Relaxed point defects in HgCd3Se8 (R-3)

Each is one defect in a periodic cell, named by the atoms that it adds and removes. Nearby atoms may have rearranged, and its site needn't be the most stable one. Unless it was free, the lattice is the bulk crystal's, which may come from another functional.

One interstitial H atom (Cd12HHg4Se32, charge +1), relaxed in r2SCAN+rVV10:
49
Lattice="9.4029 -5.4288 3.857 -9.4029 -5.4288 3.857 0 -10.8576 -3.857" pbc="T T T"
Se 0.971 -13.059 -2.289
Se 1.399 -8.922 -2.298
Se -1.001 -14.086 -1.493
Se -4.715 -13.572 -0.756
Se 4.7 -13.584 -0.742
Se -0.004 -5.444 -0.731
Cd -2.501 -12.016 -0.21
Cd 2.367 -12.206 -0.023
Cd -0.046 -8.178 -0.017
Cd -2.34 -4.077 0.041
Cd 2.36 -4.122 0.004
Hg 4.49 -8.149 0.213
Se -0.02 -10.899 0.73
H -1.047 -13.613 1.35
Se 7.027 -15.969 1.412
Se -2.404 -16.102 1.544
Se 5.688 -10.273 1.531
Se -3.327 -6.221 1.529
Se 0.97 -18.454 1.555
Se 1.435 -14.341 1.596
Se -3.706 -10.337 1.582
Se -6.955 -7.919 1.6
Se 2.179 -7.903 1.634
Se -6.058 -15.47 2.306
Se 3.333 -15.536 2.324
Se -2.222 -13.851 2.253
Se 7.063 -13.781 2.286
Se -5.632 -11.478 2.325
Se 3.724 -11.363 2.27
Se -1.407 -7.363 2.294
Se 8.015 -7.372 2.337
Se -7.007 -5.673 2.315
Se 2.351 -5.65 2.314
Se -0.025 -10.908 3.108
Hg 4.715 -13.576 3.791
Cd -4.702 -5.44 3.837
Cd 4.67 -5.445 3.808
Cd -2.345 -17.651 3.851
Cd 2.33 -17.641 3.868
Cd -2.331 -9.477 3.879
Cd 2.336 -9.53 3.885
Hg -9.329 -5.458 3.869
Hg 0.019 -5.443 3.854
Cd 0.164 -13.565 4.009
Se -0.005 -16.278 4.612
Se -4.707 -8.151 4.602
Se 4.699 -8.14 4.587
Se -3.293 -11.682 5.357
Se -0.967 -8.702 6.177

One interstitial H atom (Cd12HHg4Se32, charge -1), loosely relaxed in r2SCAN+rVV10:
49
Lattice="9.4029 -5.4288 3.857 -9.4029 -5.4288 3.857 0 -10.8576 -3.857" pbc="T T T"
Se 0.952 -13.034 -2.285
Se -2.196 -10.598 -2.29
Se 3.292 -10.102 -1.562
Se -4.643 -13.7 -0.729
Se 4.654 -13.562 -0.7
Se -0.01 -5.385 -0.744
Hg -9.285 -16.271 -0.004
Cd -6.881 -12.158 0.01
Cd -2.443 -12.148 0.004
Cd 0.011 -8.055 -0.005
Cd 2.315 -12.136 0.053
Hg 4.635 -8.143 0.069
Cd 4.801 -16.282 0.192
Se -0.068 -10.704 0.755
H -0.223 -13.455 0.896
Se 1.01 -14.138 1.414
Se -7.961 -14.263 1.547
Se -3.365 -6.314 1.485
Se 0.984 -18.382 1.582
Se -2.387 -16.013 1.585
Se 5.647 -10.324 1.566
Se 2.309 -7.869 1.586
Se -3.659 -10.325 1.705
Se 6.071 -6.174 1.661
Se -1.066 -3.218 2.226
Se -0.952 -19.511 2.338
Se -2.492 -13.777 2.348
Se 7.144 -13.779 2.273
Se 8.004 -7.356 2.329
Se -1.408 -7.331 2.335
Se -7.009 -5.67 2.308
Se 2.467 -5.635 2.33
Se 3.461 -15.616 2.373
Se -5.663 -11.365 2.382
Se 3.709 -11.413 2.359
Se 0 -10.818 3.126
Cd -2.379 -17.615 3.84
Hg 4.691 -13.782 3.761
Cd 7.003 -9.531 3.837
Hg 0.058 -5.414 3.763
Cd -0.084 -13.586 3.882
Cd 2.316 -9.465 3.887
Cd -7.08 -9.449 3.855
Cd -4.645 -5.509 3.863
Cd -2.311 -9.498 3.97
Se 0.028 -16.296 4.598
Se -4.703 -8.157 4.641
Se 4.693 -8.182 4.621
Se 2.287 -13.324 5.382
